Relaxed structures from a DFT study of interstitial N in a stack of amorphous SiO2 between Ru(0001) electrodes with 1.1 more O per nm²

They can include metastable forms and reference structures, such as a clean host or a free molecule. Learned potentials proposed many of the starting structures, and made any amorphous part.

A periodic cell (NO74Ru75Si36), relaxed in r2SCAN:
186
Lattice="9.7515 0 0 0.3751 9.7442 0 0.5397 -0.2174 29.5115" pbc="T T T"
Ru 9.458 0.49 0.043
Ru 7.563 2.495 0.03
Ru 3.083 3.812 0.013
Ru 5.708 4.439 0.031
Ru 1.247 5.75 0.025
Ru 3.785 6.334 0.007
Ru 6.46 6.996 0.04
Ru 9.096 7.679 0.045
Ru 4.588 8.918 0.038
Ru 1.949 8.361 0.08
Ru 7.212 9.6 0.053
Ru 6.443 1.406 2.047
Ru 1.947 2.701 2.033
Ru 1.196 0.114 2.094
Ru 3.817 0.748 2.055
Ru 9.08 2.04 2.076
Ru 4.57 3.339 2.051
Ru 7.198 3.999 2.065
Ru 9.822 4.637 2.065
Ru 2.705 5.29 2.095
Ru 5.33 5.944 2.063
Ru 7.941 6.594 2.066
Ru 0.792 7.223 2.108
Ru 3.467 7.885 2.108
Ru 6.087 8.537 2.089
Ru 8.714 9.191 2.088
Ru 9.459 0.537 4.222
Ru 2.341 1.192 4.228
Ru 4.96 1.83 4.209
Ru 7.578 2.477 4.219
Ru 0.455 3.132 4.212
Ru 3.086 3.777 4.207
Ru 5.709 4.426 4.215
Ru 8.343 5.079 4.211
Ru 1.206 5.711 4.206
Ru 3.841 6.379 4.222
Ru 6.46 7.017 4.225
Ru 9.079 7.677 4.229
Ru 1.959 8.328 4.233
Ru 4.585 8.985 4.23
Ru 7.211 9.635 4.213
Ru 1.95 2.699 6.349
Ru 0.842 7.233 6.335
Ru 6.085 8.537 6.345
Ru 1.216 0.097 6.36
Ru 3.831 0.75 6.358
Ru 6.453 1.395 6.38
Ru 9.091 2.051 6.362
Ru 4.582 3.344 6.369
Ru 7.211 4.001 6.357
Ru 9.833 4.642 6.37
Ru 2.712 5.3 6.371
Ru 5.327 5.946 6.362
Ru 7.965 6.576 6.363
Ru 3.456 7.902 6.364
Ru 8.716 9.197 6.358
Ru 9.43 0.583 8.411
Ru 5.001 1.893 8.423
Ru 7.577 2.454 8.403
Ru 0.473 3.092 8.411
Ru 3.083 3.773 8.404
Ru 5.672 4.408 8.405
Ru 8.328 5.049 8.447
Ru 1.258 5.748 8.406
Ru 3.853 6.333 8.424
Ru 6.463 7.07 8.417
Ru 9.083 7.716 8.403
Ru 7.193 9.648 8.408
Ru 2.312 1.315 8.549
Ru 1.871 8.258 8.53
Ru 4.635 8.947 8.518
N 3.059 9.427 9.469
O 7.795 7.796 10.064
O 8.107 5.175 10.414
Si 8.079 6.6 11.161
O 9.532 6.861 11.87
O 6.845 6.671 12.21
O 5.507 8.932 12.633
O 2.68 0.571 12.887
O 4.286 6.54 12.995
Si 5.69 7.357 13.084
O 1.815 5.636 13.154
Si 0.697 6.835 13.191
O 1.513 8.215 13.399
Si 4.196 0.222 13.463
O 4.95 1.593 13.896
Si 3.291 5.592 13.864
O 4.027 4.143 13.996
Si 2.382 9.364 14.078
O 9.404 6.78 14.431
O 6.18 7.302 14.612
O 0.409 2.73 14.736
O 3.896 9.026 14.665
Si 4.369 2.801 14.845
O 7.958 4.453 14.751
O 1.188 0.366 15.258
O 2.981 2.273 15.45
O 2.968 6.148 15.359
Si 8.679 5.803 15.46
Si 9.031 3.522 15.565
Si 1.454 1.909 15.689
O 5.388 3.034 16.087
O 9.761 4.86 16.236
Si 6.267 7.242 16.206
O 7.708 6.559 16.488
O 8.489 2.534 16.756
Si 3.444 6.541 16.837
O 6.271 8.735 16.802
O 5.071 6.367 16.873
O 1.186 2.321 17.245
O 3.11 8.089 17.201
Si 5.619 2.742 17.674
O 6.291 1.291 17.959
Si 9.534 2.599 18.041
O 2.674 5.686 17.995
Si 6.193 9.521 18.206
O 4.176 2.834 18.406
O 6.574 3.836 18.356
O 4.3 -0.125 18.738
O 9.188 4.03 18.742
Si 3.394 8.661 18.692
O 2.13 9.53 19.119
O 9.574 1.526 19.255
Si 7.711 4.457 19.301
O 7.388 6.036 19.319
O 7.04 8.709 19.309
Si 2.809 5.994 19.605
O 3.694 7.371 19.659
Si 3.633 3.073 19.903
Si 1.188 1.011 19.993
O 2.25 2.243 20.111
Si 7.539 7.422 20.128
O 3.428 4.649 20.218
O 9.106 7.636 20.384
O 1.534 6.341 20.521
O 7.695 3.858 20.81
O 4.795 2.665 20.971
O 0.834 0.383 21.422
Si 10.049 6.835 21.418
O 6.781 7.241 21.555
O 9.363 5.51 22.05
Si 8.479 4.161 22.183
O 3.598 1.035 22.481
Si 4.662 2.255 22.518
O 10.272 7.885 22.633
O 9.399 2.912 22.682
Si 1.281 9.311 22.806
Si 6.697 7.877 23.036
O 7.754 9.137 23.093
O 5.993 1.634 23.183
O 5.222 8.498 23.235
O 7.341 4.357 23.305
O 2.7 8.73 23.298
O 4.149 3.497 23.431
Si 4.047 9.542 23.517
O 0.539 0.707 23.917
Si 6.945 0.647 24.037
Si 9.511 2.118 24.105
O 6.939 6.763 24.191
O 8.063 1.629 24.63
Si 7.06 5.205 24.642
Si 4.2 4.126 24.924
O 3.785 0.527 24.96
O 3.255 5.412 25.086
O 10.11 3.132 25.226
O 6.276 -0.153 25.263
O 5.702 4.6 25.291
O 8.237 4.983 25.719
O 3.628 2.992 25.972
Si 9.636 4.342 26.239
O 0.94 5.58 26.212
Si 3.811 1.434 26.283
O 2.714 7.679 26.306
Si 2.482 6.053 26.366
Si 5.961 -0.19 26.833
O 5.263 1.308 27.083
O 2.721 0.614 27.204
O 5.049 8.567 27.232
Si 3.334 8.665 27.472
O 7.687 9.219 27.576
O 9.48 3.739 27.743
O 3.058 5.469 27.784
Ru 2.817 0.971 29.508
Ru 5.467 1.637 29.485
Ru 0.943 2.937 29.5
Ru 8.872 4.837 29.496

A periodic cell (NO74Ru75Si36), relaxed in r2SCAN:
186
Lattice="9.7515 0 0 0.3751 9.7442 0 0.5397 -0.2174 29.5115" pbc="T T T"
Ru 9.445 0.497 0.046
Ru 7.561 2.504 0.033
Ru 3.077 3.815 0.011
Ru 5.702 4.443 0.034
Ru 1.237 5.755 0.032
Ru 3.775 6.336 0.011
Ru 6.453 7.004 0.039
Ru 9.081 7.69 0.049
Ru 4.578 8.926 0.036
Ru 1.94 8.372 0.082
Ru 7.206 9.607 0.052
Ru 6.436 1.415 2.047
Ru 1.94 2.711 2.042
Ru 1.187 0.125 2.096
Ru 3.809 0.758 2.05
Ru 9.077 2.051 2.085
Ru 4.56 3.351 2.054
Ru 7.187 4.005 2.07
Ru 9.818 4.647 2.072
Ru 2.696 5.294 2.102
Ru 5.322 5.951 2.062
Ru 7.932 6.603 2.068
Ru 0.783 7.233 2.113
Ru 3.457 7.889 2.103
Ru 6.078 8.544 2.085
Ru 8.704 9.197 2.088
Ru 9.452 0.552 4.235
Ru 2.331 1.202 4.232
Ru 4.958 1.841 4.196
Ru 7.572 2.482 4.224
Ru 0.453 3.137 4.242
Ru 3.073 3.777 4.227
Ru 5.701 4.435 4.22
Ru 8.327 5.086 4.21
Ru 1.199 5.731 4.21
Ru 3.833 6.384 4.223
Ru 6.452 7.034 4.23
Ru 9.077 7.678 4.231
Ru 1.941 8.338 4.222
Ru 4.579 8.988 4.208
Ru 7.191 9.64 4.217
Ru 3.833 0.754 6.347
Ru 9.822 4.664 6.35
Ru 8.701 9.202 6.336
Ru 1.203 0.113 6.359
Ru 6.45 1.411 6.39
Ru 9.084 2.059 6.368
Ru 1.941 2.701 6.379
Ru 4.581 3.348 6.374
Ru 7.206 4.005 6.36
Ru 2.698 5.306 6.373
Ru 5.321 5.953 6.364
Ru 7.957 6.58 6.362
Ru 0.844 7.25 6.357
Ru 3.448 7.912 6.363
Ru 6.064 8.554 6.367
Ru 4.936 1.868 8.408
Ru 7.519 2.493 8.424
Ru 3.125 3.841 8.428
Ru 5.68 4.401 8.41
Ru 8.311 5.042 8.442
Ru 1.257 5.721 8.411
Ru 3.807 6.396 8.412
Ru 6.483 7.092 8.422
Ru 9.052 7.737 8.385
Ru 1.98 8.298 8.424
Ru 4.512 8.967 8.414
Ru 7.238 9.651 8.412
Ru 9.405 0.513 8.504
Ru 0.444 3.254 8.534
Ru 2.466 1.153 8.553
N 0.865 1.644 9.457
O 7.799 7.807 10.073
O 8.084 5.176 10.413
Si 8.084 6.601 11.159
O 9.545 6.845 11.859
O 6.864 6.677 12.223
O 5.515 8.929 12.626
O 2.69 0.56 12.862
O 4.299 6.535 12.993
Si 5.699 7.357 13.085
O 1.829 5.628 13.15
Si 0.709 6.825 13.182
O 1.522 8.207 13.38
Si 4.203 0.219 13.452
O 4.954 1.59 13.889
Si 3.304 5.588 13.863
O 4.041 4.141 13.998
Si 2.386 9.36 14.057
O 9.417 6.772 14.423
O 6.181 7.311 14.615
O 0.409 2.728 14.728
O 7.961 4.452 14.748
O 3.898 9.027 14.654
Si 4.375 2.794 14.842
O 1.189 0.363 15.233
O 2.982 2.268 15.436
O 2.978 6.148 15.356
Si 8.688 5.801 15.455
Si 9.033 3.519 15.561
Si 1.455 1.903 15.676
O 5.393 3.017 16.088
O 9.766 4.854 16.232
Si 6.276 7.241 16.208
O 7.72 6.561 16.482
O 8.491 2.528 16.75
Si 3.456 6.537 16.835
O 6.277 8.731 16.809
O 5.083 6.359 16.872
O 1.188 2.306 17.234
O 3.126 8.085 17.201
Si 5.625 2.733 17.675
O 6.301 1.284 17.968
Si 9.538 2.587 18.034
O 2.683 5.681 17.992
Si 6.201 9.515 18.214
O 4.181 2.825 18.404
O 6.579 3.83 18.355
O 4.307 -0.129 18.747
O 9.194 4.017 18.738
Si 3.404 8.653 18.695
O 2.136 9.517 19.122
O 9.58 1.513 19.247
Si 7.719 4.446 19.3
O 7.398 6.026 19.319
O 7.044 8.699 19.315
Si 2.816 5.987 19.602
O 3.704 7.361 19.659
Si 3.637 3.064 19.901
Si 1.192 1.001 19.991
O 2.254 2.234 20.107
Si 7.546 7.412 20.131
O 3.432 4.639 20.215
O 9.113 7.628 20.385
O 1.542 6.335 20.518
O 7.705 3.847 20.809
O 4.798 2.657 20.97
O 0.835 0.378 21.422
Si 10.057 6.827 21.417
O 6.788 7.228 21.558
O 9.372 5.5 22.048
Si 8.486 4.153 22.184
O 3.601 1.03 22.482
Si 4.664 2.25 22.518
O 10.277 7.876 22.633
O 9.406 2.905 22.687
Si 1.284 9.304 22.806
Si 6.701 7.869 23.037
O 7.757 9.13 23.092
O 5.995 1.629 23.182
O 5.226 8.491 23.233
O 7.346 4.352 23.303
O 2.704 8.723 23.296
O 4.151 3.495 23.429
Si 4.05 9.535 23.517
O 0.542 0.697 23.919
Si 6.947 0.64 24.036
Si 9.515 2.11 24.109
O 6.942 6.756 24.194
O 8.065 1.621 24.63
Si 7.064 5.197 24.642
Si 4.201 4.123 24.923
O 3.784 0.519 24.96
O 3.26 5.411 25.091
O 10.112 3.121 25.233
O 6.276 -0.159 25.261
O 5.705 4.592 25.289
O 8.239 4.974 25.719
O 3.626 2.989 25.967
Si 9.637 4.334 26.243
O 0.941 5.572 26.214
Si 3.811 1.432 26.281
O 2.711 7.674 26.315
Si 2.482 6.047 26.371
Si 5.96 -0.19 26.831
O 5.262 1.308 27.077
O 2.719 0.615 27.205
O 5.046 8.568 27.23
Si 3.333 8.667 27.474
O 7.684 9.218 27.577
O 9.478 3.737 27.749
O 3.053 5.463 27.791
Ru 2.814 0.976 29.508
Ru 5.46 1.645 29.489
Ru 0.933 2.947 29.506
Ru 8.868 4.843 29.501

A periodic cell (NO74Ru75Si36), relaxed in r2SCAN:
186
Lattice="9.7515 0 0 0.3751 9.7442 0 0.5397 -0.2174 29.5115" pbc="T T T"
Ru 9.459 0.491 0.042
Ru 2.282 1.187 -0.002
Ru 7.569 2.498 0.032
Ru 0.405 3.157 0
Ru 3.091 3.816 0.019
Ru 5.709 4.439 0.034
Ru 8.338 5.056 -0.003
Ru 1.251 5.746 0.032
Ru 3.789 6.331 0.01
Ru 6.463 6.999 0.048
Ru 9.092 7.682 0.048
Ru 4.589 8.924 0.044
Ru 1.95 8.364 0.078
Ru 7.214 9.605 0.052
Ru 6.446 1.407 2.047
Ru 1.952 2.704 2.047
Ru 1.198 0.118 2.088
Ru 3.821 0.758 2.063
Ru 9.086 2.046 2.075
Ru 4.574 3.343 2.06
Ru 7.197 4 2.076
Ru 9.828 4.64 2.077
Ru 2.706 5.29 2.099
Ru 5.335 5.944 2.069
Ru 7.944 6.599 2.074
Ru 0.791 7.224 2.108
Ru 3.471 7.885 2.104
Ru 6.089 8.541 2.096
Ru 8.714 9.19 2.083
Ru 9.451 0.545 4.21
Ru 2.347 1.198 4.23
Ru 4.965 1.833 4.23
Ru 7.586 2.483 4.214
Ru 0.466 3.13 4.235
Ru 3.086 3.774 4.241
Ru 5.708 4.429 4.234
Ru 8.342 5.08 4.216
Ru 1.204 5.719 4.209
Ru 3.851 6.38 4.214
Ru 6.461 7.024 4.235
Ru 9.09 7.683 4.237
Ru 1.959 8.323 4.209
Ru 4.586 8.989 4.224
Ru 7.21 9.633 4.218
Ru 1.204 0.091 6.346
Ru 3.836 0.758 6.361
Ru 6.466 1.401 6.379
Ru 9.086 2.051 6.364
Ru 1.965 2.698 6.376
Ru 4.582 3.339 6.396
Ru 7.218 3.996 6.365
Ru 9.835 4.652 6.37
Ru 2.709 5.31 6.367
Ru 5.322 5.949 6.367
Ru 7.974 6.581 6.353
Ru 0.855 7.245 6.351
Ru 3.459 7.9 6.359
Ru 6.077 8.552 6.369
Ru 8.717 9.205 6.362
Ru 9.507 0.557 8.4
Ru 7.576 2.484 8.409
Ru 0.442 3.143 8.423
Ru 5.724 4.444 8.421
Ru 8.332 5.049 8.44
Ru 1.232 5.709 8.409
Ru 3.848 6.38 8.413
Ru 6.483 7.074 8.407
Ru 9.082 7.729 8.404
Ru 1.962 8.358 8.408
Ru 4.566 8.94 8.423
Ru 7.182 9.63 8.421
Ru 2.26 1.115 8.528
Ru 5.079 1.806 8.548
Ru 3.051 3.924 8.544
N 3.47 2.288 9.441
O 7.791 7.81 10.06
O 8.065 5.177 10.41
Si 8.068 6.605 11.152
O 9.527 6.849 11.855
O 6.843 6.688 12.211
O 5.491 8.938 12.614
O 2.666 0.567 12.861
O 4.283 6.542 12.991
O 1.813 5.633 13.145
Si 5.681 7.368 13.078
Si 0.692 6.828 13.177
Si 4.182 0.229 13.444
O 1.503 8.212 13.379
O 4.936 1.597 13.882
Si 3.287 5.595 13.86
O 4.026 4.149 14.002
Si 2.369 9.364 14.057
O 9.399 6.773 14.418
O 6.17 7.326 14.606
O 3.883 9.033 14.648
O 0.397 2.731 14.728
O 7.948 4.451 14.747
Si 4.362 2.799 14.841
O 1.175 0.366 15.236
O 2.97 2.27 15.436
O 2.958 6.158 15.352
Si 8.673 5.802 15.45
Si 9.021 3.521 15.561
Si 1.443 1.906 15.676
O 5.382 3.019 16.085
O 9.751 4.858 16.23
Si 6.262 7.249 16.199
O 7.704 6.565 16.474
O 8.482 2.531 16.752
Si 3.442 6.544 16.83
O 6.265 8.736 16.806
O 5.069 6.364 16.859
O 1.179 2.31 17.235
O 3.115 8.092 17.199
Si 5.617 2.737 17.673
O 6.293 1.288 17.966
Si 9.529 2.59 18.035
O 2.673 5.688 17.988
Si 6.192 9.519 18.212
O 4.173 2.829 18.403
O 6.57 3.835 18.353
O 4.299 -0.124 18.745
O 9.185 4.021 18.737
Si 3.396 8.659 18.693
O 2.128 9.522 19.122
O 9.572 1.517 19.249
Si 7.711 4.45 19.299
O 7.392 6.03 19.317
O 7.037 8.703 19.311
Si 2.809 5.992 19.598
O 3.697 7.366 19.655
Si 3.63 3.069 19.9
Si 1.185 1.005 19.992
O 2.246 2.239 20.106
Si 7.539 7.416 20.129
O 3.424 4.645 20.211
O 9.106 7.634 20.384
O 1.534 6.341 20.514
O 7.697 3.852 20.809
O 4.79 2.662 20.97
O 0.832 0.383 21.423
Si 10.05 6.833 21.415
O 6.782 7.232 21.556
O 9.366 5.506 22.046
Si 8.481 4.158 22.182
O 3.597 1.032 22.482
Si 4.66 2.252 22.517
O 10.274 7.881 22.631
O 9.403 2.911 22.685
Si 1.281 9.309 22.807
Si 6.697 7.872 23.035
O 7.754 9.133 23.09
O 5.993 1.63 23.179
O 5.222 8.494 23.233
O 7.344 4.355 23.304
O 2.7 8.728 23.3
O 4.15 3.495 23.431
Si 4.047 9.538 23.518
O 0.539 0.703 23.919
Si 6.945 0.643 24.034
Si 9.512 2.116 24.107
O 6.941 6.76 24.192
O 8.062 1.627 24.627
Si 7.062 5.202 24.643
Si 4.201 4.123 24.925
O 3.788 0.522 24.961
O 3.255 5.408 25.09
O 10.109 3.126 25.232
O 6.279 -0.157 25.261
O 5.704 4.597 25.29
O 8.237 4.98 25.721
O 3.632 2.988 25.972
Si 9.635 4.338 26.246
O 0.94 5.575 26.218
Si 3.816 1.43 26.284
O 2.716 7.672 26.315
Si 2.482 6.045 26.372
Si 5.965 -0.194 26.831
O 5.268 1.305 27.082
O 2.725 0.612 27.206
O 5.051 8.565 27.231
Si 3.341 8.663 27.473
O 7.688 9.21 27.577
O 9.478 3.739 27.751
O 3.058 5.457 27.788
Ru 5.471 1.64 29.492
